Relaxed surfaces of Ga2SiO5 (Pnnm)

Miller indices refer to the conventional cell with roughly a = 8.0 Å, b = 8.1 Å, c = 5.7 Å. A slab's termination, or an adsorbate's site, needn't be the most stable one. Unless it was free, the lattice is the bulk crystal's, which may come from another functional.

A (110) slab with H added as an adsorbate (Ga16HO40Si8), relaxed in r2SCAN with the first 51 atoms held:
65
Lattice="5.743 0 0 0 11.3868 0 0 0 26.8228" pbc="T T F"
O 1.317 0.361 5.886
O 4.425 0.361 5.886
O 0 9.448 6.492
Si 0 11.094 6.516
Ga 2.871 0.9 6.594
O 2.871 2.57 7.426
Ga 0 8.511 8.01
O 2.871 0.033 8.247
O 0 0.05 8.213
O 0 6.695 8.51
O 2.871 6.814 8.904
O 1.504 9.129 8.94
O 4.239 9.129 8.94
Si 2.871 2.685 9.013
O 2.871 4.346 9.348
Ga 1.393 5.616 9.319
Ga 4.35 5.616 9.319
Si 2.871 8.405 9.379
Ga 1.461 11.259 9.41
Ga 4.282 11.259 9.41
O 0 4.365 9.454
O 1.544 2.011 9.779
O 4.199 2.011 9.779
Ga 0 2.759 10.532
O 0 10.867 10.706
O 2.871 11.01 10.711
O 2.871 8.352 11.003
O 1.319 6.079 11.254
O 4.424 6.079 11.254
O 0 3.869 12.096
Si 0 5.484 12.054
Ga 2.871 6.849 12.145
O 0 1.529 12.226
Ga 2.871 9.935 12.178
Si 0 11.301 12.269
O 1.319 10.705 13.068
O 4.424 10.705 13.068
O 2.871 8.432 13.32
O 2.871 5.775 13.612
O 0 5.918 13.616
Ga 0 2.639 13.791
O 1.544 3.387 14.544
O 4.199 3.387 14.544
O 0 1.033 14.869
Ga 1.461 5.525 14.913
Ga 4.282 5.525 14.913
Si 2.871 8.379 14.944
O 2.871 1.052 14.974
Ga 1.393 11.169 15.003
Ga 4.35 11.169 15.003
Si 2.871 2.713 15.31
O 1.513 7.607 15.412
O 4.23 7.604 15.398
O 2.872 9.944 15.451
O 5.742 10.107 15.852
O 2.877 5.367 16.144
O 5.74 5.3 16.184
Ga 5.736 8.318 16.271
O 2.866 2.784 16.924
Ga 2.749 4.422 17.697
Si 0.073 5.773 17.775
O 5.7 7.366 17.843
O 4.439 5.028 18.533
O 1.275 5.043 18.557
H 4.749 4.486 19.275

A (110) slab with H added as an adsorbate (Ga16HO40Si8), relaxed in r2SCAN with the first 51 atoms held:
65
Lattice="5.743 0 0 0 11.3868 0 0 0 26.8228" pbc="T T F"
O 1.317 0.361 5.886
O 4.425 0.361 5.886
O 0 9.448 6.492
Si 0 11.094 6.516
Ga 2.871 0.9 6.594
O 2.871 2.57 7.426
Ga 0 8.511 8.01
O 2.871 0.033 8.247
O 0 0.05 8.213
O 0 6.695 8.51
O 2.871 6.814 8.904
O 1.504 9.129 8.94
O 4.239 9.129 8.94
Si 2.871 2.685 9.013
O 2.871 4.346 9.348
Ga 1.393 5.616 9.319
Ga 4.35 5.616 9.319
Si 2.871 8.405 9.379
Ga 1.461 11.259 9.41
Ga 4.282 11.259 9.41
O 0 4.365 9.454
O 1.544 2.011 9.779
O 4.199 2.011 9.779
Ga 0 2.759 10.532
O 0 10.867 10.706
O 2.871 11.01 10.711
O 2.871 8.352 11.003
O 1.319 6.079 11.254
O 4.424 6.079 11.254
O 0 3.869 12.096
Si 0 5.484 12.054
Ga 2.871 6.849 12.145
O 0 1.529 12.226
Ga 2.871 9.935 12.178
Si 0 11.301 12.269
O 1.319 10.705 13.068
O 4.424 10.705 13.068
O 2.871 8.432 13.32
O 2.871 5.775 13.612
O 0 5.918 13.616
Ga 0 2.639 13.791
O 1.544 3.387 14.544
O 4.199 3.387 14.544
O 0 1.033 14.869
Ga 1.461 5.525 14.913
Ga 4.282 5.525 14.913
Si 2.871 8.379 14.944
O 2.871 1.052 14.974
Ga 1.393 11.169 15.003
Ga 4.35 11.169 15.003
Si 2.871 2.713 15.31
O 1.513 7.606 15.406
O 4.231 7.607 15.408
O 2.872 9.944 15.45
O 0.001 10.11 15.853
O 2.87 5.359 16.133
O 0.009 5.298 16.202
Ga 0.003 8.324 16.272
O 2.868 2.786 16.924
Ga 2.986 4.423 17.691
Si 5.651 5.79 17.784
O 5.74 7.389 17.855
O 1.327 5.111 18.523
O 4.436 5.082 18.562
H 1.421 5.355 19.455
